Relaxed crystal structures

Ag2MoTe4O12 (C2/c), relaxed in r2SCAN:
{"group": "C2/c", "cell": {"a": 17.642, "b": 5.764, "c": 11.513, "beta": 104.94}, "sites": [["Ag", "8f", 0.2135, 0.2253, 0.2672], ["Mo", "4e", 0, 0.3362, 0.25], ["Te", "8f", 0.0923, 0.2201, 0.5942], ["Te", "8f", 0.1552, 0.3248, 0.9305], ["O", "8f", 0.0107, 0.3746, 0.6336], ["O", "8f", 0.0214, 0.148, 0.1448], ["O", "8f", 0.1086, 0.4016, 0.3338], ["O", "8f", 0.1559, 0.157, 0.7496], ["O", "8f", 0.156, 0.4916, 0.5815], ["O", "8f", 0.2454, 0.0704, 0.0734]]}

In2MoO4(TeO3)2 (P21/c), relaxed in r2SCAN:
{"group": "P2_1/c", "cell": {"a": 12.05, "b": 5.384, "c": 16.964, "beta": 130.93}, "sites": [["In", "4e", 0.0296, 0.2014, 0.1845], ["In", "4e", 0.1834, 0.7399, 0.1255], ["Mo", "4e", 0.3221, 0.7319, 0.3878], ["Te", "4e", 0.1822, 0.189, 0.462], ["Te", "4e", 0.3849, 0.2359, 0.7599], ["O", "4e", 0.0142, 0.1124, 0.9148], ["O", "4e", 0.0807, 0.045, 0.3245], ["O", "4e", 0.1035, 0.5984, 0.9791], ["O", "4e", 0.1845, 0.5318, 0.3714], ["O", "4e", 0.2013, 0.0831, 0.7138], ["O", "4e", 0.2495, 0.5727, 0.7748], ["O", "4e", 0.2769, 0.0805, 0.1331], ["O", "4e", 0.3861, 0.581, 0.9929], ["O", "4e", 0.3935, 0.5531, 0.1999], ["O", "4e", 0.4668, 0.5743, 0.4123]]}

ThMoTe2O9 (C2/c), relaxed in r2SCAN:
{"group": "C2/c", "cell": {"a": 21.486, "b": 7.094, "c": 10.95, "beta": 110.68}, "sites": [["Th", "8f", 0.1528, 0.1541, 0.4766], ["Mo", "8f", 0.0402, 0.2223, 0.095], ["Te", "8f", 0.1091, 0.3345, 0.7824], ["Te", "8f", 0.2375, 0.4245, 0.1668], ["O", "8f", 0.036, 0.4588, 0.1384], ["O", "8f", 0.044, 0.1534, 0.4956], ["O", "8f", 0.0772, 0.1035, 0.2467], ["O", "8f", 0.0916, 0.202, 0.0015], ["O", "8f", 0.1408, 0.4551, 0.3858], ["O", "8f", 0.1556, 0.3704, 0.6651], ["O", "8f", 0.1829, 0.1597, 0.8828], ["O", "8f", 0.2121, 0.0001, 0.1645], ["O", "8f", 0.2452, 0.1496, 0.4061]]}

Sc2MoO4(TeO3)2 (P21/c), relaxed in r2SCAN:
{"group": "P2_1/c", "cell": {"a": 11.987, "b": 5.28, "c": 16.9, "beta": 131.28}, "sites": [["Sc", "4e", 0.0347, 0.1956, 0.1862], ["Sc", "4e", 0.1839, 0.7519, 0.1239], ["Mo", "4e", 0.3128, 0.7404, 0.3827], ["Te", "4e", 0.1819, 0.1838, 0.4623], ["Te", "4e", 0.3849, 0.2208, 0.7608], ["O", "4e", 0.0128, 0.1144, 0.9137], ["O", "4e", 0.0803, 0.0359, 0.3241], ["O", "4e", 0.1065, 0.6112, 0.9814], ["O", "4e", 0.1786, 0.5305, 0.368], ["O", "4e", 0.1959, 0.0692, 0.7094], ["O", "4e", 0.2427, 0.5523, 0.7703], ["O", "4e", 0.2774, 0.086, 0.1344], ["O", "4e", 0.3843, 0.5805, 0.9928], ["O", "4e", 0.3918, 0.5754, 0.2], ["O", "4e", 0.4596, 0.5815, 0.4088]]}
